Relaxed surfaces of CrFe7Mo12O48 (R3)

Miller indices refer to the conventional cell with roughly a = 9.1 Å, c = 47.6 Å. A slab's termination, or an adsorbate's site, needn't be the most stable one. Unless it was free, the lattice is the bulk crystal's, which may come from another functional.

A (10-14) slab with NH3 added as an adsorbate (2 Cr, 14 Fe, 3 H, 24 Mo, 1 N and 96 O atoms, net moment 24 μB), relaxed in r2SCAN+U with the first 40 atoms held:
140
Lattice="9.1572 0 0 0 19.1561 0 0 0 27.9966" pbc="T T F"
O 0.79 4.209 6.106
O 0.792 13.775 6.119
O 4.175 9.173 6.305
O 4.18 18.768 6.291
O 1.517 9.389 7.319
O 1.516 18.955 7.298
O 0.826 6.721 7.422
O 0.814 16.288 7.426
Mo 1.265 4.971 7.531
Mo 1.266 14.543 7.54
Mo 3.252 0.234 7.555
O 3.479 2.029 7.627
Mo 3.257 9.809 7.569
O 3.49 11.605 7.623
O 3.054 4.746 7.752
O 3.059 14.328 7.756
Fe 0.089 8.371 8.076
Fe 0.092 17.95 8.078
Fe 4.514 3.572 8.161
Fe 4.515 13.152 8.154
O 6.112 2.314 8.301
O 6.111 11.893 8.297
O 5.804 5.067 8.394
O 5.827 14.629 8.364
O 8.318 0.517 8.484
O 7.533 7.37 8.513
O 8.298 10.087 8.475
O 7.535 16.952 8.531
O 0.334 4.248 8.877
O 0.345 13.818 8.891
O 3.816 9.083 9.099
O 3.811 18.657 9.083
Mo 7.158 1.454 9.435
Mo 7.143 11.023 9.432
Mo 6.578 6.24 9.481
Mo 6.584 15.794 9.472
O 0.698 8.251 9.865
O 0.72 17.818 9.859
O 4.275 3.428 10.035
O 4.281 13.008 10.032
O 5.35 7.154 10.339
O 5.33 16.667 10.336
O 6.177 0.333 10.368
O 6.155 9.895 10.354
O 7.961 2.581 10.54
O 7.96 12.135 10.544
O 7.639 5.441 10.649
O 7.636 14.988 10.642
Fe 0.013 4.122 10.797
Fe 0.008 13.678 10.833
Cr 4.576 8.866 10.853
Fe 4.564 18.417 10.85
O 1.583 2.904 11.034
O 1.276 5.702 11.079
O 1.602 12.478 11.05
O 1.236 15.287 11.126
Mo 1.341 7.444 11.324
Mo 3.324 12.266 11.348
Mo 3.302 2.704 11.357
O 3.704 10.551 11.43
Mo 1.308 17.03 11.353
O 3.675 0.994 11.457
O 3.019 7.903 11.525
O 2.984 17.48 11.596
O 5.466 8.608 12.574
O 5.507 18.171 12.593
O 8.816 4.146 12.764
O 0.441 7.902 12.769
O 8.829 13.676 12.807
O 0.376 17.526 12.765
O 3.714 3.455 12.888
O 3.772 13.02 12.865
O 6.162 4.167 13.92
O 5.488 1.485 14.026
O 5.493 11.045 14.05
O 6.212 13.714 14.028
Mo 7.839 4.632 14.142
Mo 5.916 9.348 14.09
Mo 5.904 18.94 14.109
Mo 7.902 14.164 14.23
O 7.889 6.373 14.388
O 7.646 9.174 14.391
O 7.967 15.914 14.462
O 7.62 18.751 14.467
Fe 4.593 3.199 14.674
Fe -0.001 7.926 14.747
Fe 4.604 12.776 14.669
Fe 0.001 17.518 14.769
O 1.533 16.216 14.989
O 1.45 6.536 15.051
O 1.237 9.418 15.13
O 3.015 2.108 15.242
O 2.973 11.688 15.152
O 1.212 19.054 15.157
O 3.771 4.888 15.318
O 3.787 14.481 15.265
O 4.96 8.521 15.353
O 4.905 18.15 15.362
O 8.478 3.808 15.585
O 8.548 13.352 15.657
Mo 2.048 1.021 16.236
Mo 2.543 5.777 16.213
Mo 2.057 10.589 16.174
Mo 2.573 15.393 16.153
O 5.44 2.927 16.41
O 5.313 12.456 16.449
O 8.684 7.816 16.656
O 8.754 17.401 16.692
O 0.925 11.534 17.134
O 1.607 14.272 17.114
O 0.916 1.993 17.177
O 1.619 4.652 17.216
O 3.306 7.015 17.223
Fe 4.687 8.439 17.235
O 3.351 16.573 17.222
O 3.124 0.143 17.333
O 3.167 9.752 17.273
Fe 4.685 18.041 17.253
Fe 9.039 3.678 17.406
Cr 9.142 13.221 17.541
O 5.822 0.371 17.764
O 6.013 7.176 17.778
O 5.838 9.891 17.777
O 6.039 16.817 17.784
Mo 5.966 2.161 17.934
Mo 5.933 11.69 17.934
Mo 7.801 7.046 18.008
O 8.212 14.853 17.991
Mo 7.824 16.596 17.995
O 8.28 5.314 18.08
O 7.673 2.646 18.249
O 7.632 12.185 18.165
O 4.974 2.69 19.194
O 4.987 12.2 19.248
O 8.25 7.809 19.446
H 1.75 13.019 19.488
N 0.736 13.078 19.476
O 8.31 17.241 19.481
H 0.36 12.247 19.92
H 0.457 13.885 20.024

A (10-14) slab (2 Cr, 14 Fe, 24 Mo and 96 O atoms, net moment 24 μB), relaxed in r2SCAN+U with the first 40 atoms held:
136
Lattice="9.1572 0 0 0 19.1561 0 0 0 27.9966" pbc="T T F"
O 0.79 4.209 6.106
O 0.792 13.775 6.119
O 4.175 9.173 6.305
O 4.18 18.768 6.291
O 1.517 9.389 7.319
O 1.516 18.955 7.298
O 0.826 6.721 7.422
O 0.814 16.288 7.426
Mo 1.265 4.971 7.531
Mo 1.266 14.543 7.54
Mo 3.252 0.234 7.555
O 3.479 2.029 7.627
Mo 3.257 9.809 7.569
O 3.49 11.605 7.623
O 3.054 4.746 7.752
O 3.059 14.328 7.756
Fe 0.089 8.371 8.076
Fe 0.092 17.95 8.078
Fe 4.514 3.572 8.161
Fe 4.515 13.152 8.154
O 6.112 2.314 8.301
O 6.111 11.893 8.297
O 5.804 5.067 8.394
O 5.827 14.629 8.364
O 8.318 0.517 8.484
O 7.533 7.37 8.513
O 8.298 10.087 8.475
O 7.535 16.952 8.531
O 0.334 4.248 8.877
O 0.345 13.818 8.891
O 3.816 9.083 9.099
O 3.811 18.657 9.083
Mo 7.158 1.454 9.435
Mo 7.143 11.023 9.432
Mo 6.578 6.24 9.481
Mo 6.584 15.794 9.472
O 0.698 8.251 9.865
O 0.72 17.818 9.859
O 4.275 3.428 10.035
O 4.281 13.008 10.032
O 5.352 7.156 10.34
O 5.33 16.666 10.336
O 6.177 0.332 10.369
O 6.156 9.897 10.356
O 7.962 2.58 10.539
O 7.963 12.135 10.542
O 7.638 5.44 10.649
O 7.638 14.989 10.64
Fe 0.013 4.123 10.799
Fe 0.012 13.677 10.816
Cr 4.576 8.867 10.855
Fe 4.565 18.42 10.851
O 1.585 2.907 11.035
O 1.268 5.707 11.09
O 1.604 12.482 11.059
O 1.237 15.286 11.125
Mo 1.339 7.45 11.329
Mo 3.303 2.703 11.358
O 3.703 10.552 11.43
Mo 3.328 12.268 11.354
Mo 1.308 17.028 11.352
O 3.674 0.992 11.456
O 3.019 7.903 11.523
O 2.985 17.478 11.594
O 5.462 8.614 12.579
O 5.505 18.167 12.593
O 8.812 4.136 12.763
O 0.449 7.918 12.777
O 8.802 13.681 12.785
O 0.381 17.519 12.77
O 3.717 3.451 12.888
O 3.774 13.011 12.876
O 6.162 4.165 13.926
O 5.49 1.481 14.024
O 6.195 13.724 14.019
Mo 7.84 4.627 14.143
Mo 5.912 9.345 14.101
O 5.498 11.047 14.066
Mo 5.899 18.934 14.111
Mo 7.882 14.167 14.202
O 7.897 6.368 14.384
O 7.641 9.165 14.4
O 7.954 15.907 14.442
O 7.615 18.738 14.473
Fe 4.595 3.196 14.68
Fe 4.595 12.761 14.698
Fe -0.001 7.924 14.764
Fe 0.006 17.522 14.773
O 1.511 16.185 15.004
O 1.454 6.54 15.051
O 3.016 2.099 15.238
O 1.223 9.428 15.178
O 2.985 11.667 15.178
O 1.212 19.043 15.16
O 3.769 4.88 15.322
O 3.757 14.452 15.3
O 4.95 8.516 15.357
O 4.89 18.149 15.358
O 8.482 3.801 15.584
O 8.563 13.317 15.615
Mo 2.051 1.015 16.237
Mo 2.542 5.774 16.215
Mo 2.063 10.587 16.217
Mo 2.547 15.376 16.182
O 5.44 2.912 16.41
O 5.353 12.472 16.461
O 8.679 7.801 16.662
O 8.741 17.368 16.683
O 0.921 1.989 17.175
O 1.613 4.652 17.216
O 3.307 7.01 17.223
Fe 4.692 8.433 17.246
O 0.945 11.567 17.168
O 1.568 14.269 17.157
O 3.331 16.57 17.224
O 3.125 0.139 17.335
O 3.172 9.742 17.306
Fe 4.679 18.031 17.253
Fe 9.037 3.671 17.41
Cr 9.085 13.222 17.417
O 5.868 9.884 17.74
O 5.823 0.351 17.759
O 6.005 7.167 17.79
O 6.028 16.789 17.752
Mo 5.969 2.142 17.933
Mo 5.981 11.678 17.935
Mo 7.795 7.03 18.017
O 8.197 14.814 17.979
Mo 7.807 16.566 17.987
O 8.268 5.296 18.082
O 7.676 2.625 18.243
O 7.692 12.175 18.166
O 4.978 2.671 19.192
O 5.058 12.159 19.262
O 8.249 7.783 19.453
O 8.274 17.229 19.464
